Relaxed surfaces of PIS2Zn4 (I-42m)

Miller indices refer to the conventional cell with roughly a = 5.6 Å, c = 11.2 Å. A slab's termination, or an adsorbate's site, needn't be the most stable one. Unless it was free, the lattice is the bulk crystal's, which may come from another functional.

A (101) slab (6 I, 6 P, 12 S and 24 Zn atoms), relaxed in r2SCAN with the first 22 atoms held:
48
Lattice="6.8757 0 0 -2.2638 10.2747 0 0 0 29.376" pbc="T T F"
Zn 0.268 4.742 11.411
Zn 2.574 9.879 11.411
I 4.57 4.121 12.172
I 0 9.259 12.172
Zn 1.017 1.319 12.933
Zn 3.323 6.457 12.933
S 5.702 0.527 13.43
S 1.132 5.664 13.43
Zn 4.49 2.381 14.306
Zn -0.08 7.519 14.306
P 2.264 2.07 14.688
P 4.57 7.207 14.688
Zn 1.017 3.94 15.07
Zn 3.323 9.078 15.07
S 5.702 3.613 15.946
S 1.132 8.75 15.946
Zn 2.532 0.639 16.443
Zn 4.838 5.777 16.443
I 6.834 0.019 17.204
I 2.264 5.156 17.204
Zn 5.587 2.354 17.965
Zn 1.017 7.492 17.965
I 2.297 8.133 6.883
S 3.211 4.508 8.342
S -1.157 9.728 8.415
Zn 1.096 9.918 8.37
Zn 5.248 5.145 8.661
Zn 2.223 6.528 9.023
Zn 0.006 1.124 9.453
P 4.616 1.059 9.611
P 0.021 6.194 9.654
Zn 3.251 2.861 9.999
Zn -1.36 8.036 9.98
S 1.11 2.579 10.928
S 3.357 7.687 10.879
S 3.396 1.548 18.469
S -1.128 6.62 18.474
Zn 2.201 3.402 19.405
Zn 4.546 8.402 19.37
P -0.095 3.199 19.724
P 2.296 8.224 19.773
Zn 0.896 9.994 19.904
Zn 5.512 5.05 20.361
Zn 0.252 1.258 20.661
S 3.365 4.546 21.011
S -1.09 9.606 20.982
Zn 2.029 6.366 21.06
I -0.133 6.127 22.501

A (101) slab (6 I, 6 P, 12 S and 24 Zn atoms), relaxed in r2SCAN:
48
Lattice="5.6311 0 0 0 12.5455 0 0 0 29.376" pbc="T T F"
I 0.057 5 6.867
Zn 4.56 3.168 8.348
S 0.044 1.183 8.371
S 2.888 7.405 8.354
Zn 1.499 9.014 8.687
Zn 1.543 5.589 9.042
Zn 4.516 12.142 9.445
P 2.783 3.741 9.624
P 5.451 10.055 9.643
Zn 1.65 1.785 9.933
Zn 4.399 7.998 10.019
S 5.61 6.189 10.874
S 2.756 12.484 10.937
Zn 3.904 4.596 11.418
Zn 1.081 10.827 11.44
I 5.6 2.488 12.15
I 2.757 8.762 12.167
Zn 1.123 6.631 12.895
Zn 3.971 0.435 12.953
S 2.751 4.985 13.443
S 5.565 11.269 13.449
Zn 1.547 3.115 14.296
Zn 4.387 9.389 14.31
P 2.761 1.228 14.715
P 5.577 7.48 14.661
Zn 4.363 5.593 15.08
Zn 1.571 11.864 15.066
S 5.566 3.723 15.933
S 2.75 9.985 15.927
Zn 1.155 8.273 16.423
Zn 3.939 2.077 16.481
I 2.784 6.22 17.226
I 5.572 12.491 17.209
Zn 3.897 10.427 17.936
Zn 1.089 4.113 17.958
S 5.572 8.77 18.439
S 2.794 2.519 18.502
Zn 1.584 0.71 19.357
Zn 4.466 6.923 19.443
P 2.635 11.198 19.733
P 5.598 4.967 19.752
Zn 1.701 9.111 19.931
Zn 4.358 3.119 20.334
Zn 4.314 12.24 20.689
S 0.073 1.303 21.022
Zn 1.744 5.54 21.028
S 2.86 7.525 21.005
I 2.872 3.708 22.509

A (101) slab (3 I, 3 P, 6 S and 12 Zn atoms), relaxed in r2SCAN with the first 10 atoms held:
24
Lattice="5.6311 0 0 -2.8156 6.2728 0 0 0 28.6149" pbc="T T F"
Zn -1.62 4.575 11.411
I 0 2.481 12.172
Zn 4.011 0.387 12.933
S 2.816 4.986 13.43
Zn 1.62 3.121 14.306
P 2.816 1.218 14.688
Zn -1.196 5.587 15.07
S 0 3.722 15.946
Zn 4.011 2.048 16.443
I 2.816 6.227 17.204
I 0.107 5.002 6.964
Zn -1.002 3.13 8.405
S 0.093 1.16 8.451
Zn 1.659 5.601 9.06
P 2.832 3.71 9.675
Zn 1.775 1.688 9.877
S 0.046 6.167 10.977
Zn 1.102 4.185 17.896
S 2.797 2.512 18.524
Zn 1.62 0.65 19.296
P -0.096 4.934 19.773
Zn -1.097 2.901 19.968
Zn 1.602 5.941 20.709
S 0.142 1.319 21.056

A (110) slab (3 I, 3 P, 6 S and 12 Zn atoms), relaxed in r2SCAN with the first 8 atoms held:
24
Lattice="6.8757 0 0 -2.2638 6.4923 0 0 0 24.5346" pbc="T T F"
P 0 0 11.122
Zn -0.268 2.264 11.122
I 2.306 3.246 11.122
Zn 2.386 6 11.122
Zn -1.017 5.607 12.813
S 3.438 0 13.113
S -1.132 3.246 13.113
Zn 3.553 2.36 13.413
P 2.407 3.174 6.76
I -2.252 6.484 6.941
Zn 0.488 2.593 7.739
Zn 2.325 5.178 7.739
Zn 3.595 2.331 8.521
S 3.419 0.02 9.165
S 5.719 3.258 9.165
Zn -1.094 5.662 9.328
Zn 0.068 2.71 15.095
P 2.284 3.261 15.111
Zn 2.075 5.536 15.095
I -2.207 6.452 15.186
Zn 3.667 2.279 16.604
Zn -0.466 5.215 16.901
S 3.6 0.002 17.102
S 5.796 3.092 17.102

A (211) slab (5 I, 5 P, 10 S and 20 Zn atoms), relaxed in r2SCAN with the first 15 atoms held:
40
Lattice="6.8757 0 0 -0.0421 10.521 0 0 0 26.8655" pbc="T T F"
Zn 5.817 2.958 11.681
I 6.834 9.014 11.683
Zn 4.26 9.923 12.054
S 5.702 5.256 12.297
Zn 3.511 6.189 12.354
P 4.57 1.498 12.911
Zn 2.344 1.954 13.098
S 3.396 8.261 13.525
I 2.264 4.502 14.14
Zn 1.205 8.967 14.138
Zn 6.566 5.411 14.511
S 1.132 0.744 14.754
Zn 5.817 1.678 14.811
P 6.834 7.507 15.368
Zn 4.607 7.963 15.555
P 0.201 0.126 7.64
Zn 6.564 8.556 8.084
Zn 5.109 0.394 8.734
S 5.671 6.659 8.656
I 4.607 3.027 8.905
Zn 3.694 7.47 9.427
Zn 1.26 0.24 9.684
S 3.413 9.758 9.824
Zn 2.422 3.823 10.159
P 2.239 6.043 10.397
Zn -0.005 6.425 10.677
S 1.129 2.19 11.053
S 5.758 3.763 16
I 4.688 0.004 16.697
Zn 3.618 4.64 16.688
Zn 2.058 0.908 16.915
S 3.415 6.844 17.148
Zn 1.196 7.56 17.324
P 2.247 3.063 17.726
Zn 0.092 3.809 18.167
S 1.374 9.749 18.365
Zn 6.547 0.469 18.739
Zn 3.889 2.612 19.104
I 6.833 6.153 19.295
S 5.931 2.319 19.795

A (102) slab (6 I, 6 P, 12 S and 24 Zn atoms), relaxed in r2SCAN:
48
Lattice="5.6311 0 0 0 15.8908 0 0 0 24.6928" pbc="T T F"
P 0.177 12.046 7.037
I 5.533 4.005 7.118
S 0.077 7.848 7.346
S 5.592 15.735 7.365
Zn 5.035 10.022 7.539
Zn 4.485 13.694 7.838
Zn 4.42 1.591 8.032
Zn 4.314 6.249 7.972
Zn 1.577 15.841 9.003
Zn 1.046 12.179 9.153
I 2.811 9.933 9.277
P 2.67 1.945 9.383
Zn 1.156 7.772 9.435
S 2.75 13.847 9.393
Zn 1.467 3.877 9.489
S 2.685 5.913 9.463
Zn 4.372 5.987 11.233
Zn 3.839 2.185 11.348
S 5.512 3.911 11.288
S 5.57 11.862 11.315
I 5.535 15.88 11.342
P 5.562 7.93 11.353
Zn 3.951 13.584 11.418
Zn 4.329 9.844 11.61
Zn 1.514 11.924 13.083
Zn 1.023 3.692 13.345
Zn 1.135 8.184 13.275
P 2.747 13.838 13.339
S 2.697 1.966 13.405
I 2.719 5.888 13.35
S 2.755 9.906 13.378
Zn 1.556 15.781 13.46
Zn 4.283 2 15.204
S 5.501 15.855 15.23
P 5.485 3.932 15.31
S 5.566 7.921 15.3
Zn 3.972 13.996 15.258
I 5.626 11.835 15.416
Zn 3.862 9.589 15.539
Zn 4.393 5.927 15.69
Zn 1.605 4.287 16.66
Zn 1.498 15.519 16.721
Zn 1.67 8.074 16.855
Zn 2.219 11.746 17.153
S 2.777 6.033 17.328
S 2.893 13.92 17.347
I 2.718 1.872 17.575
P 2.993 9.722 17.656
